Relaxed structures: Pnma FeB(001) on P-4m2 AlInP2(001) [zincblende (100)]

2 cells of FeB(001) on 2 of AlInP2(001), with [010] along [110]; the film is strained by +3.3% and −3.0% in the plane and −0.1% along its normal. The learned potential PET-MAD placed the film on the substrate, for up to three pairs of terminations. DFT then relaxed up to 6 Å on each side of the interface, with the rest of the substrate held and the rest of the film rigid, and the same atoms of each slab alone.

The interface (8 Al, 24 B, 24 Fe, 8 In and 16 P atoms), relaxed in r2SCAN+rVV10:
80
Lattice="3.9996 3.9996 0 -3.9996 3.9996 0 0 0 46.08" pbc="T T F"
In -0.004 0.006 6.622
P -0.002 2.36 6.924
P -0.002 5.654 6.924
Al 1.999 2.001 8.285
Al 1.997 5.999 8.283
P -2.015 4.001 9.603
P 2.019 3.999 9.604
In 0 0 11.148
In 0 4 11.148
P 0 2 12.697
P 0 5.999 12.697
Al -2 2 13.992
Al 2 2 13.992
P -2 4 15.286
P 2 4 15.286
In 0 0 16.836
In 0 4 16.836
P 0 2 18.385
P 0 5.999 18.385
Al -2 2 19.68
Al 2 2 19.68
P -2 4 20.974
P 2 4 20.974
In -0.003 3.91 22.471
In -3.991 3.991 22.516
P 0.052 5.911 23.966
P 0.046 1.984 24.085
Al 1.973 5.904 25.309
Al -1.854 6.006 25.319
P -2.345 3.99 26.531
P 2.395 3.974 26.667
In 0.035 3.123 27.088
Fe -1.958 5.911 28.449
Fe 0.009 7.852 28.361
B -1.887 3.751 28.483
B 0.111 5.773 28.566
Fe 1.56 4.325 29.33
B 1.416 6.447 29.339
Fe -0.494 2.342 29.45
B -0.582 4.47 29.357
B 3.386 4.484 30.428
B 1.373 2.498 30.452
Fe -2.49 4.367 30.466
Fe -0.498 6.38 30.48
B 0.094 1.774 31.401
B 2.098 3.781 31.388
Fe -0.025 3.908 31.425
Fe 1.968 5.902 31.417
B -1.911 3.784 32.468
B 0.089 5.785 32.467
Fe -2.061 5.928 32.492
Fe -0.056 7.929 32.492
Fe -0.492 2.364 33.439
Fe 1.508 4.364 33.439
B -0.633 4.506 33.421
B 1.367 6.506 33.421
B 1.367 2.506 34.521
Fe -2.492 4.364 34.503
B 3.366 4.506 34.521
Fe -0.492 6.364 34.503
B 0.081 1.791 35.452
B 2.081 3.791 35.452
Fe -0.06 3.933 35.47
Fe 1.94 5.932 35.47
Fe -2.06 5.932 36.534
Fe -0.06 7.932 36.534
B -1.918 3.791 36.552
B 0.081 5.791 36.552
Fe -0.492 2.364 37.5
Fe 1.508 4.364 37.5
B -0.633 4.506 37.482
B 1.367 6.506 37.482
B 1.367 2.506 38.583
Fe -2.492 4.364 38.565
B 3.366 4.506 38.583
Fe -0.492 6.364 38.565
B 0.081 1.791 39.513
B 2.081 3.791 39.513
Fe -0.06 3.933 39.531
Fe 1.94 5.932 39.531

The strained slab of Pnma FeB(001) alone (24 B and 24 Fe atoms), relaxed in r2SCAN+rVV10:
48
Lattice="3.9996 3.9996 0 -3.9996 3.9996 0 0 0 25.6" pbc="T T F"
B -1.87 3.723 7.284
B 0.13 5.723 7.284
Fe -1.946 5.799 7.332
Fe 0.054 7.799 7.332
B -0.483 4.336 7.942
B 1.517 6.336 7.942
Fe -0.426 2.279 8.231
Fe 1.574 4.279 8.231
B 1.424 2.43 9.292
Fe -2.431 4.285 9.284
B 3.424 4.43 9.292
Fe -0.431 6.284 9.284
B 0.152 1.702 10.248
B 2.152 3.701 10.248
Fe 0.003 3.851 10.236
Fe 2.003 5.85 10.236
B -1.85 3.704 11.306
B 0.149 5.704 11.306
Fe -1.983 5.836 11.307
Fe 0.017 7.836 11.307
B -0.569 4.422 12.25
B 1.431 6.422 12.25
Fe -0.428 2.281 12.268
Fe 1.572 4.281 12.268
Fe -2.427 4.281 13.332
Fe -0.428 6.281 13.332
B 1.431 2.423 13.35
B 3.431 4.422 13.35
B 0.146 1.708 14.281
B 2.145 3.708 14.281
Fe 0.004 3.849 14.299
Fe 2.004 5.849 14.299
B -1.854 3.708 15.381
B 0.146 5.708 15.381
Fe -1.996 5.849 15.363
Fe 0.004 7.849 15.363
Fe -0.428 2.281 16.329
Fe 1.572 4.281 16.329
B -0.569 4.422 16.311
B 1.431 6.422 16.311
B 1.431 2.423 17.412
Fe -2.427 4.281 17.394
B 3.431 4.422 17.412
Fe -0.428 6.281 17.394
B 0.146 1.708 18.342
B 2.145 3.708 18.342
Fe 0.004 3.849 18.36
Fe 2.004 5.849 18.36

The interface (8 Al, 24 B, 24 Fe, 8 In and 16 P atoms), relaxed in r2SCAN+rVV10:
80
Lattice="3.9996 3.9996 0 -3.9996 3.9996 0 0 0 48" pbc="T T F"
In -0.004 0.006 7.409
P -0.002 2.36 7.711
P -0.002 5.654 7.711
Al 1.999 2.001 9.072
Al 1.997 5.999 9.069
P -2.015 4.001 10.389
P 2.019 3.999 10.391
In 0 0 11.934
In 0 4 11.934
P 0 2 13.484
P 0 5.999 13.484
Al -2 2 14.778
Al 2 2 14.778
P -2 4 16.073
P 2 4 16.073
In 0 0 17.622
In 0 4 17.622
P 0 2 19.172
P 0 5.999 19.172
Al -2 2 20.466
Al 2 2 20.466
P -2 4 21.761
P 2 4 21.761
In -0.003 0.008 23.324
In 0.004 4.091 23.271
P -0.037 2.096 24.774
P 0.04 6.011 24.908
Al 1.921 2.033 26.059
Al -1.908 2.109 26.222
P 2.34 3.984 27.4
P -2.345 4.12 27.457
In 0.061 4.906 28.172
Fe -0.157 7.598 29.222
B 1.79 3.602 29.387
Fe -2.257 5.49 29.414
B -0.248 1.605 29.605
Fe -0.055 3.416 30.455
B -2.195 3.565 30.467
Fe 1.932 5.441 30.483
B -0.237 5.617 30.454
B 0.501 6.872 31.331
Fe 2.39 2.983 31.417
B -1.481 4.849 31.381
Fe 0.397 0.952 31.451
B 0.488 2.886 32.453
Fe -1.673 3.046 32.51
B 2.478 4.89 32.455
Fe 0.324 5.05 32.501
B -0.237 1.607 33.421
B 1.756 3.613 33.415
Fe -2.089 5.47 33.427
Fe -0.099 7.46 33.42
Fe -0.102 3.472 34.491
B -2.243 3.614 34.509
Fe 1.898 5.472 34.491
B -0.243 5.613 34.509
B -1.529 4.899 35.439
B 0.471 6.899 35.439
Fe 0.33 1.041 35.457
Fe 2.33 3.04 35.457
B 0.471 2.899 36.539
Fe -1.67 3.04 36.521
B 2.471 4.899 36.539
Fe 0.33 5.04 36.521
B -0.243 1.614 37.47
B 1.756 3.614 37.47
Fe -2.102 5.472 37.488
Fe -0.102 7.472 37.488
Fe -0.102 3.472 38.552
B -2.243 3.614 38.57
Fe 1.898 5.472 38.552
B -0.243 5.613 38.57
Fe 0.33 1.041 39.518
Fe 2.33 3.04 39.518
B -1.529 4.899 39.5
B 0.471 6.899 39.5
B 0.471 2.899 40.601
Fe -1.67 3.04 40.583
B 2.471 4.899 40.601
Fe 0.33 5.04 40.583

The strained slab of Pnma FeB(001) alone (24 B and 24 Fe atoms), relaxed in r2SCAN+rVV10:
48
Lattice="3.9996 3.9996 0 -3.9996 3.9996 0 0 0 25.6" pbc="T T F"
B -0.226 1.643 7.328
B 1.774 3.643 7.328
Fe -2.223 5.641 7.303
Fe -0.224 7.64 7.303
Fe -0.057 3.474 8.248
B -2.243 3.66 8.206
Fe 1.943 5.474 8.248
B -0.243 5.66 8.206
B -1.482 4.899 9.198
B 0.518 6.899 9.198
Fe 0.365 1.053 9.269
Fe 2.365 3.053 9.269
B 0.504 2.913 10.322
Fe -1.637 3.055 10.269
B 2.504 4.913 10.322
Fe 0.362 5.055 10.269
B -0.223 1.64 11.278
B 1.777 3.64 11.278
Fe -2.068 5.485 11.253
Fe -0.068 7.485 11.253
Fe -0.092 3.509 12.317
B -2.233 3.651 12.335
Fe 1.908 5.509 12.317
B -0.234 5.651 12.335
Fe 0.339 1.078 13.283
Fe 2.339 3.078 13.283
B -1.519 4.936 13.265
B 0.481 6.936 13.265
Fe -1.66 3.078 14.348
Fe 0.339 5.078 14.348
B 0.481 2.936 14.366
B 2.481 4.936 14.366
B -0.234 1.651 15.296
B 1.766 3.651 15.296
Fe -2.092 5.509 15.314
Fe -0.092 7.509 15.314
Fe -0.092 3.509 16.378
B -2.233 3.651 16.396
Fe 1.908 5.509 16.378
B -0.234 5.651 16.396
Fe 0.339 1.078 17.345
Fe 2.339 3.078 17.345
B -1.519 4.936 17.327
B 0.481 6.936 17.327
B 0.481 2.936 18.427
Fe -1.66 3.078 18.409
B 2.481 4.936 18.427
Fe 0.339 5.078 18.409
